Relaxed crystal structures

Zr10MoBi5 (I422), relaxed in r2SCAN:
{"group": "I422", "cell": {"a": 11.382, "c": 5.703}, "sites": [["Zr", "4c", 0, 0.5, 0], ["Zr", "16k", 0.0758, 0.2155, 0.7616], ["Mo", "2a", 0, 0, 0], ["Bi", "2b", 0, 0, 0.5], ["Bi", "8j", 0.3361, 0.8361, 0.25]]}

Zr4MnBi2 (I4/mcm), relaxed in r2SCAN:
{"group": "I4/mcm", "cell": {"a": 11.17, "c": 5.363}, "sites": [["Zr", "16k", 0.0816, 0.1988, 0], ["Mn", "4a", 0, 0, 0.25], ["Bi", "8h", 0.1419, 0.6419, 0]]}

ZrFeBi (F-43m), relaxed in r2SCAN:
{"group": "F-43m", "cell": {"a": 6.31}, "sites": [["Zr", "4a", 0, 0, 0], ["Fe", "4c", 0.25, 0.25, 0.25], ["Bi", "4b", 0.5, 0.5, 0.5]]}

Zr5Co5Bi3 (R3m), relaxed in r2SCAN:
{"group": "R3m", "cell": {"a": 8.875, "c": 10.845}, "sites": [["Zr", "3a", 0, 0, 0], ["Zr", "3a", 0, 0, 0.4949], ["Zr", "9b", 0.8358, 0.1642, 0.166], ["Bi", "9b", 0.1648, 0.8352, 0.3293], ["Co", "3a", 0, 0, 0.2391], ["Co", "9b", 0.1729, 0.8271, 0.5829], ["Co", "3a", 0, 0, 0.7565]]}

ZrFeBi (F-43m), relaxed in PBEsol:
{"group": "F-43m", "cell": {"a": 6.202}, "sites": [["Zr", "4a", 0, 0, 0], ["Fe", "4c", 0.25, 0.25, 0.25], ["Bi", "4b", 0.5, 0.5, 0.5]]}

Zr2Mn3Bi (P63/mmc), relaxed in r2SCAN:
{"group": "P6_3/mmc", "cell": {"a": 5.505, "c": 8.676}, "sites": [["Zr", "4f", "1/3", "2/3", 0.06], ["Bi", "2a", 0, 0, 0], ["Mn", "6h", 0.8209, 0.6418, 0.25]]}

Zr2V3Bi (P63/mmc), relaxed in r2SCAN:
{"group": "P6_3/mmc", "cell": {"a": 5.462, "c": 8.775}, "sites": [["Zr", "4f", "1/3", "2/3", 0.0622], ["Bi", "2a", 0, 0, 0], ["V", "6h", 0.8128, 0.6256, 0.25]]}

Zr2Cr3Bi (P21/m), relaxed in r2SCAN:
{"group": "P2_1/m", "cell": {"a": 5.424, "b": 8.802, "c": 5.481, "beta": 119.07}, "sites": [["Zr", "4f", 0.3411, 0.0648, 0.6556], ["Cr", "2e", 0.3507, 0.25, 0.1713], ["Cr", "2e", 0.8009, 0.25, 0.1679], ["Cr", "2e", 0.8583, 0.25, 0.6308], ["Bi", "2a", 0, 0, 0]]}

Zr2VBi (I4/mcm), relaxed in r2SCAN:
{"group": "I4/mcm", "cell": {"a": 11.211, "c": 5.548}, "sites": [["Zr", "16k", 0.0758, 0.2018, 0], ["V", "4a", 0, 0, 0.25], ["V", "4b", 0, 0.5, 0.25], ["Bi", "8h", 0.1559, 0.6559, 0]]}

Zr2TiBi (I4/mcm), relaxed in r2SCAN:
{"group": "I4/mcm", "cell": {"a": 11.262, "c": 5.603}, "sites": [["Zr", "16k", 0.0784, 0.21, 0], ["Ti", "4a", 0, 0, 0.25], ["Ti", "4b", 0, 0.5, 0.25], ["Bi", "8h", 0.1566, 0.6566, 0]]}

Zr3V5Bi (Ama2), relaxed in r2SCAN:
{"group": "Ama2", "cell": {"a": 26.149, "b": 9.309, "c": 5.446}, "sites": [["Zr", "8c", 0.0203, 0.1667, 0], ["Zr", "8c", 0.1449, 0.1835, 0.0047], ["Zr", "8c", 0.1875, 0.0167, 0.5093], ["V", "4a", 0, 0, 0.5062], ["V", "4b", 0.25, 0.0386, 0.0093], ["V", "4b", 0.25, 0.2579, 0.2292], ["V", "4b", 0.25, 0.2609, 0.7867], ["V", "8c", 0.0771, 0.436, 0.7648], ["V", "8c", 0.0789, 0.1728, 0.5092], ["V", "8c", 0.0792, 0.4362, 0.2468], ["Bi", "8c", 0.166, 0.3507, 0.5096]]}
